Relaxed crystal structures

RhIn (P4/mmm), relaxed in r2SCAN+rVV10:
{"group": "P4/mmm", "cell": {"a": 3.131, "c": 3.315}, "sites": [["Rh", "1a", 0, 0, 0], ["In", "1d", 0.5, 0.5, 0.5]]}

RhHg4 (Im-3m), relaxed in r2SCAN+rVV10:
{"group": "Im-3m", "cell": {"a": 6.214}, "sites": [["Rh", "2a", 0, 0, 0], ["Hg", "8c", 0.25, 0.25, 0.25]]}

Rh4SnBi4Sb3 (P1), relaxed in r2SCAN+rVV10:
{"group": "P1", "cell": {"a": 6.759, "b": 6.739, "c": 6.788, "alpha": 90.34, "beta": 115.73, "gamma": 89.7}, "sites": [["Rh", "1a", 0.281, 0.007, 0.289], ["Rh", "1a", 0.7249, 0.515, 0.2067], ["Rh", "1a", 0.7183, 1.0003, 0.7058], ["Rh", "1a", 0.2773, 0.5004, 0.7807], ["Sn", "1a", 0.3535, 0.3532, 0.1641], ["Sb", "1a", 0.6531, 0.8648, 0.3245], ["Sb", "1a", 0.6481, 0.6498, 0.8253], ["Sb", "1a", 0.3468, 0.1482, 0.6667], ["Bi", "1a", 0.1493, 0.6404, 0.3605], ["Bi", "1a", 0.8555, 0.1469, 0.1285], ["Bi", "1a", 0.851, 0.3676, 0.6278], ["Bi", "1a", 0.1468, 0.8655, 0.8641]]}

NiRhBi4 (P2/m), relaxed in r2SCAN:
{"group": "P2/m", "cell": {"a": 5.628, "b": 3.884, "c": 6.72, "beta": 90.09}, "sites": [["Ni", "1a", 0, 0, 0], ["Rh", "1h", 0.5, 0.5, 0.5], ["Bi", "2m", 0.2091, 0, 0.6474], ["Bi", "2n", 0.2812, 0.5, 0.1388]]}

NiRhBi4 (P2/m), relaxed in r2SCAN+rVV10:
{"group": "P2/m", "cell": {"a": 5.61, "b": 3.853, "c": 6.69, "beta": 90.08}, "sites": [["Ni", "1a", 0, 0, 0], ["Rh", "1h", 0.5, 0.5, 0.5], ["Bi", "2m", 0.208, 0, 0.6479], ["Bi", "2n", 0.2817, 0.5, 0.1388]]}

NiRhBi4 (P21/c), relaxed in r2SCAN+rVV10:
{"group": "P2_1/c", "cell": {"a": 6.836, "b": 6.707, "c": 6.85, "beta": 112.86}, "sites": [["Ni", "2a", 0, 0, 0], ["Rh", "2d", 0.5, 0, 0.5], ["Bi", "4e", 0.1011, 0.1462, 0.3912], ["Bi", "4e", 0.3912, 0.6405, 0.6013]]}

NiRhBi4 (P21/c), relaxed in r2SCAN+rVV10:
{"group": "P2_1/c", "cell": {"a": 6.572, "b": 6.58, "c": 6.549, "beta": 88.6}, "sites": [["Ni", "2a", 0, 0, 0], ["Rh", "2d", 0.5, 0, 0.5], ["Bi", "4e", 0.3611, 0.3683, 0.3746], ["Bi", "4e", 0.1307, 0.6352, 0.8607]]}

NiRhBi4 (Cm), relaxed in r2SCAN+rVV10:
{"group": "Cm", "cell": {"a": 12.858, "b": 4.13, "c": 5.566, "beta": 101.66}, "sites": [["Rh", "2a", 0.023, 0, 0.171], ["Ni", "2a", 0.4835, 0, 0.8423], ["Bi", "2a", 0.6665, 0, 0.2029], ["Bi", "2a", 0.8415, 0, 0.814], ["Bi", "2a", 0.4105, 0, 0.3383], ["Bi", "2a", 0.0936, 0, 0.6938]]}
